Relaxed structures: P4/nmm PrSF(001) on Pm-3m BaSnO3(100)

1 cell of PrSF(001) on 1 of BaSnO3(100), with [010] along [010]; the film is strained by +3.8% and +3.8% in the plane and −4.2% along its normal. The learned potential PET-MAD placed the film on the substrate, for up to three pairs of terminations. DFT then relaxed up to 6 Å on each side of the interface, with the rest of the substrate held and the rest of the film rigid, and the same atoms of each slab alone.

The interface (5 Ba, 6 F, 15 O, 6 Pr, 6 S and 5 Sn atoms), relaxed in r2SCAN+rVV10:
43
Lattice="4.1233 0 0 0 4.1233 0 0 0 51.84" pbc="T T F"
O 2.059 2.06 6.573
Ba 0.001 4.122 6.697
O 0 2.06 8.633
Sn 2.061 2.059 8.612
O 2.062 4.122 8.633
O 2.061 2.062 10.683
Ba 4.121 4.12 10.712
O 2.062 0 12.746
O 0 2.062 12.746
Sn 2.062 2.062 12.746
Ba 0 0 14.808
O 2.062 2.062 14.808
O 2.062 0 16.869
O 0 2.062 16.869
Sn 2.062 2.062 16.869
Ba 0 0 18.931
O 2.062 2.062 18.931
O 2.062 0.001 20.994
O 0 2.062 20.994
Sn 2.062 2.062 20.984
O 2.062 2.062 23.039
Ba 0 0 23.092
O 2.062 0.001 25.148
O 0.001 2.062 25.149
Sn 2.062 2.063 25.067
S 2.061 2.063 27.538
Pr 4.122 0.001 27.961
F 2.061 0.003 29.573
F 4.122 2.067 29.573
Pr 2.061 2.066 31.093
S 4.122 0.006 31.873
S 2.061 2.067 33.944
Pr 4.123 0.006 34.718
F 2.061 0.005 36.226
F 4.122 2.068 36.229
Pr 2.062 2.068 37.736
S 4.122 0.006 38.511
S 2.061 2.067 40.582
Pr 4.12 0.004 41.375
F 0.006 2.067 42.937
F 2.061 4.122 42.936
Pr 2.064 2.064 44.511
S 4.122 0.009 45.37

The strained slab of P4/nmm PrSF(001) alone (6 F, 6 Pr and 6 S atoms), relaxed in r2SCAN+rVV10:
18
Lattice="4.1233 0 0 0 4.1233 0 0 0 32" pbc="T T F"
S 2.059 2.078 6.978
Pr 4.122 0.016 7.842
F 2.06 0.016 9.36
F 4.121 2.078 9.36
Pr 2.06 2.078 10.861
S 4.121 0.016 11.647
S 2.06 2.078 13.718
Pr 4.122 0.017 14.491
F 2.06 0.015 16
F 4.121 2.078 16.003
Pr 2.061 2.078 17.51
S 4.121 0.016 18.285
S 2.06 2.078 20.356
Pr 4.12 0.014 21.149
F 2.06 0.009 22.71
F 0.006 2.077 22.711
Pr 2.063 2.074 24.284
S 4.121 0.019 25.144

The interface (5 Ba, 6 F, 15 O, 6 Pr, 6 S and 5 Sn atoms), relaxed in r2SCAN+rVV10:
43
Lattice="4.1233 0 0 0 4.1233 0 0 0 53.76" pbc="T T F"
Sn 2.06 2.06 7.415
O 4.122 2.059 7.397
O 2.064 4.122 7.397
O 2.062 2.061 9.442
Ba 4.122 4.12 9.388
O 0.001 2.061 11.498
Sn 2.062 2.06 11.504
O 2.064 4.122 11.498
Ba 0 0 13.558
O 2.062 2.062 13.558
O 2.062 0 15.62
O 0 2.062 15.62
Sn 2.062 2.062 15.62
Ba 0 0 17.681
O 2.062 2.062 17.681
O 2.062 0 19.743
O 0 2.062 19.743
Sn 2.062 2.062 19.743
Ba 0 0 21.772
O 2.062 2.062 21.801
O 2.062 0 23.812
O 0 2.061 23.812
Sn 2.062 2.062 23.878
Ba 0 4.122 25.68
O 2.063 2.063 25.959
S 0.001 0.004 28.625
Pr 2.062 2.065 29.225
F 2.062 0.001 30.772
F 0.002 2.064 30.771
Pr 0.002 0.002 32.274
S 2.063 2.063 33.054
S 0.002 0.001 35.125
Pr 2.063 2.064 35.899
F 2.063 0.002 37.41
F 0.001 2.063 37.407
Pr 0.002 0.002 38.918
S 2.063 2.063 39.692
S 0.002 0.001 41.763
Pr 2.061 2.061 42.556
F 2.07 0.001 44.118
F 0.002 2.057 44.117
Pr 0.005 4.121 45.692
S 2.063 2.066 46.551
